Relaxed structures from a DFT study of gaseous AlCl2(StBu); name: (tert-butanethiolato)dichloroaluminium

They can include metastable forms and fragments. An ion may have rearranged or come apart. Learned potentials proposed many of the starting structures.

The neutral form of AlCl2(StBu) (1 Al, 4 C, 2 Cl, 9 H and 1 S atoms, singlet), relaxed in ωB97X-D3(BJ):
17
pbc="F F F"
Al -1.806 -2.047 -0.713
Cl -1.758 -1.375 -2.686
Cl -3.005 -3.695 -0.299
C 1.281 -0.243 -0.696
C 0.257 0.217 0.343
C -0.662 1.302 -0.223
C 0.975 0.737 1.594
S -0.739 -1.222 0.948
H 1.929 0.604 -0.979
H 1.918 -1.044 -0.292
H 0.793 -0.61 -1.611
H -1.181 0.96 -1.131
H -0.065 2.19 -0.493
H -1.415 1.605 0.519
H 1.599 1.605 1.328
H 1.625 -0.038 2.029
H 0.253 1.053 2.363

The cation of AlCl2(StBu) (1 Al, 4 C, 2 Cl, 9 H and 1 S atoms, charge +1, doublet), relaxed in ωB97X-D3(BJ):
17
pbc="F F F"
Al -1.891 -1.575 -0.831
Cl -1.512 -3.574 -0.684
Cl -2.944 -0.42 -2.148
C 0.601 -0.601 -0.81
C 0.176 0.243 0.396
C -0.203 1.679 -0.018
C 1.233 0.229 1.505
S -1.376 -0.433 1.097
H 1.527 -0.199 -1.251
H 0.802 -1.651 -0.544
H -0.127 -0.529 -1.652
H -0.985 1.699 -0.792
H 0.703 2.151 -0.432
H -0.534 2.275 0.845
H 2.152 0.695 1.116
H 1.477 -0.795 1.824
H 0.9 0.805 2.38

The anion of AlCl2(StBu) (1 Al, 4 C, 2 Cl, 9 H and 1 S atoms, charge -1, doublet), relaxed in ωB97X-D3(BJ):
17
pbc="F F F"
Al -1.516 -2.36 -0.742
Cl -0.363 -2.322 -2.628
Cl -1.651 -4.437 -0.055
C 1.435 0.199 -0.472
C 0.138 0.294 0.341
C -0.964 0.937 -0.507
C 0.379 1.147 1.594
S -0.344 -1.379 0.931
H 1.759 1.204 -0.801
H 2.239 -0.247 0.136
H 1.29 -0.434 -1.36
H -1.13 0.375 -1.438
H -0.68 1.971 -0.779
H -1.916 0.967 0.046
H 0.72 2.16 1.312
H 1.148 0.687 2.236
H -0.545 1.238 2.186

The neutral form of AlCl(StBu) (1 Al, 4 C, 1 Cl, 9 H and 1 S atoms, doublet), relaxed in ωB97X-D3(BJ):
16
pbc="F F F"
Al 0.448 -1.415 2.514
Cl 1.712 -2.054 4.078
C -0.483 -1.136 -0.805
C 0.096 0.152 -0.213
C -0.998 0.971 0.477
C 0.76 0.985 -1.316
S 1.45 -0.244 0.981
H -1.235 -0.894 -1.575
H -0.98 -1.743 -0.03
H 0.306 -1.747 -1.267
H -0.579 1.877 0.94
H -1.5 0.384 1.264
H -1.764 1.274 -0.256
H 1.196 1.908 -0.905
H 0.01 1.264 -2.075
H 1.56 0.417 -1.813

The cation of AlCl(StBu) (1 Al, 4 C, 1 Cl, 9 H and 1 S atoms, charge +1, singlet), relaxed in ωB97X-D3(BJ):
16
pbc="F F F"
Al 0 -0.542 2.36
Cl -0.924 -0.317 4.144
C -0.265 -1.082 -1.324
C 0.288 -0.14 -0.254
C -0.867 0.465 0.565
C 1.147 0.975 -0.851
S 1.366 -1.146 0.907
H -0.877 -0.514 -2.042
H -0.883 -1.88 -0.885
H 0.559 -1.555 -1.877
H -0.519 1.204 1.336
H -1.559 -0.312 0.988
H -1.559 1.077 -0.036
H 1.539 1.649 -0.074
H 0.55 1.566 -1.564
H 2.002 0.549 -1.394

The anion of AlCl(StBu) (1 Al, 4 C, 1 Cl, 9 H and 1 S atoms, charge -1, singlet), relaxed in ωB97X-D3(BJ):
16
pbc="F F F"
Al 0.205 -1.572 2.635
Cl 2.06 -1.868 3.901
C -0.511 -1.12 -0.828
C 0.089 0.139 -0.19
C -1.025 0.978 0.447
C 0.797 0.968 -1.27
S 1.354 -0.313 1.064
H -1.239 -0.85 -1.616
H -1.027 -1.732 -0.071
H 0.282 -1.739 -1.278
H -0.606 1.88 0.92
H -1.549 0.402 1.226
H -1.764 1.29 -0.315
H 1.242 1.876 -0.832
H 0.083 1.272 -2.059
H 1.608 0.387 -1.736
